Relaxed structures: Pm-3m CuAu3(110) on Fm-3m PoO2(110)

1 cell of CuAu3(110) on 1 of PoO2(110), with [001] along [1-10]; the film is strained by −3.8% and −3.8% in the plane and +6.2% along its normal. The learned potential PET-MAD placed the film on the substrate, for up to three pairs of terminations. DFT then relaxed up to 6 Å on each side of the interface, with the rest of the substrate held and the rest of the film rigid, and the same atoms of each slab alone.

The interface (15 Au, 5 Cu, 20 O and 10 Po atoms), relaxed in r2SCAN+rVV10:
50
Lattice="3.8459 0 0 0 5.4389 0 0 0 46.08" pbc="T T F"
O 0.093 4.149 6.53
O 0.021 1.475 6.632
Po 1.775 2.744 6.719
Po 0.054 0.02 8.209
O 1.916 1.285 8.315
O 1.928 3.963 8.399
O 3.78 1.348 10.526
Po 2.152 2.725 10.583
O 3.788 4.07 10.562
Po 0 0 12.39
O 1.923 1.36 12.39
O 1.923 4.079 12.39
O 0 1.36 14.313
Po 1.923 2.719 14.313
O 0 4.079 14.313
Po 0 0 16.236
O 1.923 1.36 16.236
O 1.923 4.079 16.236
O 0 1.36 18.159
Po 1.923 2.719 18.159
O 0 4.079 18.159
O 1.921 4.255 20.049
O 1.914 1.547 20.111
Po 0.009 5.381 20.076
O 3.844 3.656 21.542
Po 1.883 2.739 21.953
O 0.054 1.065 22.175
O 1.94 4.549 23.29
Po 0.341 0.148 24.009
O 1.632 1.707 24.367
Cu 1.981 1.761 26.29
Au 1.959 4.417 26.324
Au 0.042 0.36 27.652
Au 0.037 3.065 27.697
Au 1.976 1.673 29.162
Cu 1.97 4.4 29.212
Au 0.061 0.299 30.68
Au 0.063 3.018 30.695
Cu 1.99 1.663 32.19
Au 1.99 4.382 32.19
Au 0.067 0.303 33.691
Au 0.067 3.022 33.691
Au 1.991 1.663 35.2
Cu 1.989 4.384 35.195
Au 0.068 0.299 36.689
Au 0.067 3.027 36.688
Au 1.991 4.38 38.237
Cu 1.99 1.663 38.297
Au 0.069 0.335 39.682
Au 0.068 2.987 39.686

The slab of Fm-3m PoO2(110) alone (20 O and 10 Po atoms), relaxed in r2SCAN+rVV10:
30
Lattice="3.8459 0 0 0 5.4389 0 0 0 30.72" pbc="T T F"
O 0.093 4.149 6.612
O 0.021 1.475 6.714
Po 1.775 2.744 6.802
Po 0.054 0.02 8.291
O 1.916 1.285 8.397
O 1.928 3.963 8.481
O 3.78 1.348 10.608
O 3.788 4.07 10.644
Po 2.152 2.725 10.665
Po 0 0 12.472
O 1.923 1.36 12.472
O 1.923 4.079 12.472
O 0 1.36 14.395
Po 1.923 2.719 14.395
O 0 4.079 14.395
Po 0 0 16.318
O 1.923 1.36 16.318
O 1.923 4.079 16.318
O 0 1.36 18.241
Po 1.923 2.719 18.241
O 0 4.079 18.241
Po 0.2 0.009 20.056
O 1.86 1.348 20.066
O 1.855 4.067 20.176
O 0.049 1.125 22.182
Po 1.919 2.779 22.362
O 0.054 3.905 22.35
Po 0.245 0.069 23.911
O 1.98 4.328 23.864
O 1.812 1.55 24.111

The strained slab of Pm-3m CuAu3(110) alone (15 Au and 5 Cu atoms), relaxed in r2SCAN+rVV10:
20
Lattice="3.8459 0 0 0 5.4389 0 0 0 26.88" pbc="T T F"
Au 2.058 4.105 6.746
Cu 2.058 1.387 6.971
Au 0.135 0.026 8.154
Au 0.135 2.748 8.158
Au 2.058 1.385 9.694
Cu 2.058 4.104 9.667
Au 0.135 0.021 11.168
Au 0.135 2.748 11.17
Cu 2.058 1.385 12.685
Au 2.058 4.105 12.685
Au 0.135 0.025 14.186
Au 0.135 2.745 14.186
Au 2.06 1.386 15.695
Cu 2.058 4.107 15.69
Au 0.137 0.022 17.184
Au 0.136 2.749 17.182
Au 2.06 4.102 18.732
Cu 2.058 1.385 18.792
Au 0.137 0.058 20.177
Au 0.137 2.71 20.181

The interface (15 Au, 5 Cu, 20 O and 10 Po atoms), relaxed in r2SCAN+rVV10:
50
Lattice="3.8459 0 0 0 5.4389 0 0 0 48" pbc="T T F"
O 0.093 4.149 7.128
O 0.021 1.475 7.231
Po 1.775 2.744 7.318
Po 0.054 0.02 8.807
O 1.916 1.285 8.913
O 1.928 3.963 8.997
O 3.78 1.348 11.124
Po 2.152 2.725 11.181
O 3.788 4.07 11.16
Po 0 0 12.988
O 1.923 1.36 12.988
O 1.923 4.079 12.988
O 0 1.36 14.911
Po 1.923 2.719 14.911
O 0 4.079 14.911
Po 0 0 16.834
O 1.923 1.36 16.834
O 1.923 4.079 16.834
O 0 1.36 18.757
Po 1.923 2.719 18.757
O 0 4.079 18.757
Po 0.164 0.017 20.613
O 1.865 1.336 20.577
O 1.842 4.058 20.729
O 0.029 1.12 22.663
Po 1.868 2.784 22.758
O 3.838 3.88 22.799
O 1.947 4.389 24.246
Po 0.15 0.043 24.47
O 1.806 1.585 24.611
Au 1.903 2.725 26.517
Au 3.824 4.497 27.512
Cu 3.825 1.689 27.878
Au 1.901 0.363 29.055
Au 1.901 3.126 29.222
Au 3.821 1.634 30.66
Cu 3.822 4.404 30.678
Au 1.895 3.018 32.141
Au 1.896 0.299 32.174
Cu 3.817 1.639 33.653
Au 3.817 4.358 33.653
Au 1.894 0.279 35.154
Au 1.894 2.998 35.154
Cu 3.817 4.397 36.637
Au 3.817 1.615 36.667
Au 1.893 3.123 38.049
Au 1.894 0.37 38.318
Cu 3.818 1.661 39.539
Au 3.816 4.415 39.758
Au 1.895 2.73 40.858

The strained slab of Pm-3m CuAu3(110) alone (15 Au and 5 Cu atoms), relaxed in r2SCAN+rVV10:
20
Lattice="3.8459 0 0 0 5.4389 0 0 0 28" pbc="T T F"
Au 1.834 2.783 6.821
Au 3.757 4.459 7.902
Cu 3.757 1.702 8.134
Au 1.834 0.401 9.345
Au 1.834 3.157 9.617
Au 3.757 1.641 10.974
Cu 3.757 4.414 11.015
Au 1.834 0.294 12.493
Au 1.834 3.004 12.521
Cu 3.757 1.669 13.997
Au 3.757 4.389 13.997
Au 1.834 0.31 15.498
Au 1.834 3.029 15.498
Au 3.757 1.646 17.011
Cu 3.757 4.428 16.981
Au 1.833 3.154 18.392
Au 1.834 0.401 18.662
Cu 3.758 1.692 19.882
Au 3.756 4.445 20.102
Au 1.835 2.761 21.202

The interface (15 Au, 5 Cu, 20 O and 10 Po atoms), relaxed in r2SCAN+rVV10:
50
Lattice="3.8459 0 0 0 5.4389 0 0 0 48" pbc="T T F"
O 0.093 4.149 7.385
O 0.021 1.475 7.488
Po 1.775 2.744 7.575
Po 0.054 0.02 9.065
O 1.916 1.285 9.17
O 1.928 3.963 9.254
O 3.78 1.348 11.381
Po 2.152 2.725 11.438
O 3.788 4.07 11.417
Po 0 0 13.246
O 1.923 1.36 13.246
O 1.923 4.079 13.246
O 0 1.36 15.169
Po 1.923 2.719 15.169
O 0 4.079 15.169
Po 0 0 17.092
O 1.923 1.36 17.092
O 1.923 4.079 17.092
O 0 1.36 19.015
Po 1.923 2.719 19.015
O 0 4.079 19.015
O 1.894 1.319 20.829
Po 0.186 0.015 20.853
O 1.874 4.057 20.969
O 0.054 1.147 22.906
Po 1.893 2.794 23.035
O 0.035 3.916 23.016
O 1.964 4.348 24.549
Po 0.209 0.065 24.686
O 1.787 1.575 24.899
Au 2.262 1.723 27.197
Au 2.235 4.494 27.332
Cu 0.303 0.347 28.669
Au 0.313 3.051 28.701
Au 2.233 1.644 30.142
Au 2.228 4.363 30.244
Au 0.313 0.325 31.683
Cu 0.314 3.025 31.692
Au 2.241 1.673 33.198
Au 2.241 4.393 33.198
Cu 0.318 0.314 34.699
Au 0.318 3.033 34.699
Au 2.241 1.674 36.2
Au 2.241 4.389 36.201
Au 0.319 0.312 37.682
Cu 0.318 3.034 37.677
Au 2.242 1.676 39.26
Au 2.241 4.388 39.263
Cu 0.319 0.314 40.421
Au 0.319 3.031 40.686

The strained slab of Pm-3m CuAu3(110) alone (15 Au and 5 Cu atoms), relaxed in r2SCAN+rVV10:
20
Lattice="3.8459 0 0 0 5.4389 0 0 0 26.88" pbc="T T F"
Au 2.195 1.61 6.728
Au 2.195 4.399 6.728
Cu 0.272 0.285 8.124
Au 0.272 3.004 8.178
Au 2.195 1.646 9.69
Au 2.195 4.363 9.689
Au 0.272 0.285 11.166
Cu 0.272 3.005 11.162
Au 2.195 1.645 12.694
Au 2.195 4.364 12.694
Cu 0.272 0.285 14.195
Au 0.272 3.005 14.195
Au 2.195 1.646 15.696
Au 2.194 4.361 15.697
Au 0.272 0.284 17.178
Cu 0.271 3.006 17.173
Au 2.196 1.648 18.756
Au 2.195 4.36 18.759
Cu 0.273 0.285 19.917
Au 0.273 3.003 20.182
